Relaxed structures: F-43m CdS(110) on Cmme Pb2OClF(001)

3 cells of CdS(110) on 2 of Pb2OClF(001), with [001] along [100]; the film is strained by +0.3% and −2.3% in the plane and +1.4% along its normal. The learned potential PET-MAD placed the film on the substrate, for up to three pairs of terminations. DFT then relaxed up to 6 Å on each side of the interface, with the rest of the substrate held and the rest of the film rigid, and the same atoms of each slab alone.

The interface (33 Cd, 16 Cl, 16 F, 16 O, 32 Pb and 33 S atoms), relaxed in r2SCAN+rVV10:
146
Lattice="5.7265 0 0 0 12.4674 0 0 0 60.48" pbc="T T F"
F 4.326 6.215 7.682
F 1.463 12.449 7.682
Pb 2.742 1.283 9.077
Pb 2.991 4.951 9.078
Pb 5.606 7.517 9.077
Pb 0.128 11.185 9.078
Cl 0.001 3.12 9.205
Cl 2.865 9.353 9.205
O 4.295 0 10.269
O 1.431 6.234 10.269
O 1.432 0.002 10.43
O 4.295 6.236 10.43
Pb 5.677 1.301 11.645
Cl 2.869 3.129 11.618
Pb 0.049 4.931 11.644
Pb 2.814 7.535 11.645
Cl 0.006 9.363 11.618
Pb 2.912 11.165 11.644
F 1.432 0 13.265
F 4.295 0 13.265
F 1.432 6.234 13.265
F 4.295 6.234 13.265
Pb 2.863 1.303 14.86
Cl 0 3.117 14.853
Pb 2.863 4.931 14.86
Pb 0 7.536 14.86
Cl 2.863 9.35 14.853
Pb 0 11.165 14.86
O 1.432 0 16.132
O 4.295 0 16.132
O 1.432 6.234 16.132
O 4.295 6.234 16.132
Pb 0 1.303 17.404
Cl 2.863 3.117 17.412
Pb 0 4.931 17.404
Pb 2.863 7.536 17.404
Cl 0 9.35 17.412
Pb 2.863 11.165 17.404
F 1.432 0 19
F 4.295 0 19
F 1.432 6.234 19
F 4.295 6.234 19
Pb 2.863 1.303 20.595
Cl 0 3.117 20.587
Pb 2.863 4.931 20.595
Pb 0 7.536 20.595
Cl 2.863 9.35 20.587
Pb 0 11.165 20.595
O 1.432 0 21.867
O 4.295 0 21.867
O 1.432 6.234 21.867
O 4.295 6.234 21.867
Pb 0 1.303 23.139
Cl 2.863 3.117 23.146
Pb 0 4.931 23.139
Pb 2.863 7.536 23.139
Cl 0 9.35 23.146
Pb 2.863 11.165 23.139
F 1.432 0 24.734
F 4.295 0 24.734
F 1.432 6.234 24.734
F 4.295 6.234 24.734
Pb 5.707 7.549 26.32
Cl 2.842 9.345 26.314
Pb 5.71 11.147 26.317
Pb 2.891 1.283 26.364
Pb 2.888 4.946 26.365
Cl 5.688 3.114 26.549
O 1.429 6.273 27.598
O 1.432 12.421 27.592
O 4.285 6.262 27.676
O 4.289 12.433 27.673
Cl 0.026 9.345 28.715
Cl 2.712 3.113 28.765
Pb 2.847 7.534 28.867
Pb 2.851 11.156 28.861
Pb 0.128 1.208 28.97
Pb 0.123 5.021 28.976
F 2.108 0.407 30.291
F 2.108 5.812 30.294
S 4.921 7.155 31.493
S 4.919 11.492 31.498
S 4.841 3.089 31.638
Cd 3.459 1.044 31.962
Cd 3.457 5.136 31.953
Cd 3.858 9.323 32.029
Cd 0.511 7.2 33.65
S 1.96 9.309 33.681
Cd 0.511 11.419 33.652
Cd 0.415 3.077 33.757
S 1.894 1.024 33.889
S 1.896 5.128 33.884
S 4.83 7.257 35.805
Cd 3.318 9.296 35.85
S 4.83 11.337 35.805
Cd 3.397 0.948 35.912
S 4.772 3.064 35.892
Cd 3.396 5.177 35.91
S 1.921 0.983 37.953
Cd 0.472 3.061 37.955
S 1.921 5.139 37.953
Cd 0.472 7.216 37.955
S 1.921 9.295 37.953
Cd 0.472 11.372 37.955
Cd 3.335 0.983 40.056
S 4.784 3.061 40.054
Cd 3.335 5.138 40.056
S 4.784 7.217 40.054
Cd 3.335 9.294 40.056
S 4.784 11.373 40.054
S 1.921 0.983 42.155
Cd 0.472 3.061 42.157
S 1.921 5.139 42.155
Cd 0.472 7.216 42.157
S 1.921 9.295 42.155
Cd 0.472 11.372 42.157
Cd 3.335 0.983 44.258
S 4.784 3.061 44.256
Cd 3.335 5.138 44.258
S 4.784 7.217 44.256
Cd 3.335 9.294 44.258
S 4.784 11.373 44.256
S 1.921 0.983 46.357
Cd 0.472 3.061 46.359
S 1.921 5.139 46.357
Cd 0.472 7.216 46.359
S 1.921 9.295 46.357
Cd 0.472 11.372 46.359
Cd 3.383 0.994 48.402
Cd 3.383 5.15 48.402
Cd 3.383 9.305 48.402
S 4.826 3.073 48.489
S 4.826 7.228 48.489
S 4.826 11.384 48.489
S 1.932 1.006 50.486
S 1.932 5.161 50.486
S 1.932 9.317 50.486
Cd 0.493 3.083 50.66
Cd 0.493 7.239 50.66
Cd 0.493 11.395 50.66
Cd 3.773 1.009 52.151
Cd 3.773 5.165 52.151
Cd 3.773 9.321 52.151
S 4.912 3.086 52.798
S 4.912 7.242 52.798
S 4.912 11.398 52.798

The strained slab of F-43m CdS(110) alone (33 Cd and 33 S atoms), relaxed in r2SCAN+rVV10:
66
Lattice="5.7265 0 0 0 12.4674 0 0 0 34.56" pbc="T T F"
S 4.906 3.061 6.638
S 4.906 7.216 6.638
S 4.906 11.372 6.638
Cd 3.766 0.984 7.284
Cd 3.766 5.139 7.284
Cd 3.766 9.295 7.284
Cd 0.487 3.057 8.776
Cd 0.487 7.213 8.776
Cd 0.487 11.369 8.776
S 1.925 0.98 8.949
S 1.925 5.135 8.949
S 1.925 9.291 8.949
S 4.82 3.047 10.948
S 4.82 7.202 10.948
S 4.82 11.358 10.948
Cd 3.377 0.968 11.032
Cd 3.377 5.124 11.032
Cd 3.377 9.279 11.032
S 1.914 0.957 13.077
Cd 0.465 3.035 13.079
S 1.914 5.113 13.077
Cd 0.465 7.19 13.079
S 1.914 9.269 13.077
Cd 0.465 11.346 13.079
Cd 3.328 0.957 15.18
S 4.777 3.035 15.178
Cd 3.328 5.112 15.18
S 4.777 7.191 15.178
Cd 3.328 9.268 15.18
S 4.777 11.347 15.178
S 1.914 0.957 17.279
Cd 0.465 3.035 17.281
S 1.914 5.113 17.279
Cd 0.465 7.19 17.281
S 1.914 9.269 17.279
Cd 0.465 11.346 17.281
Cd 3.328 0.957 19.382
S 4.777 3.035 19.38
Cd 3.328 5.112 19.382
S 4.777 7.191 19.38
Cd 3.328 9.268 19.382
S 4.777 11.347 19.38
S 1.914 0.957 21.481
Cd 0.465 3.035 21.483
S 1.914 5.113 21.481
Cd 0.465 7.19 21.483
S 1.914 9.269 21.481
Cd 0.465 11.346 21.483
Cd 3.376 0.968 23.526
Cd 3.376 5.124 23.526
Cd 3.376 9.279 23.526
S 4.819 3.047 23.613
S 4.819 7.202 23.613
S 4.819 11.358 23.613
S 1.925 0.98 25.61
S 1.925 5.135 25.61
S 1.925 9.291 25.61
Cd 0.487 3.057 25.785
Cd 0.487 7.213 25.785
Cd 0.487 11.369 25.785
Cd 3.766 0.983 27.275
Cd 3.766 5.139 27.275
Cd 3.766 9.295 27.275
S 4.905 3.06 27.922
S 4.905 7.216 27.922
S 4.905 11.372 27.922
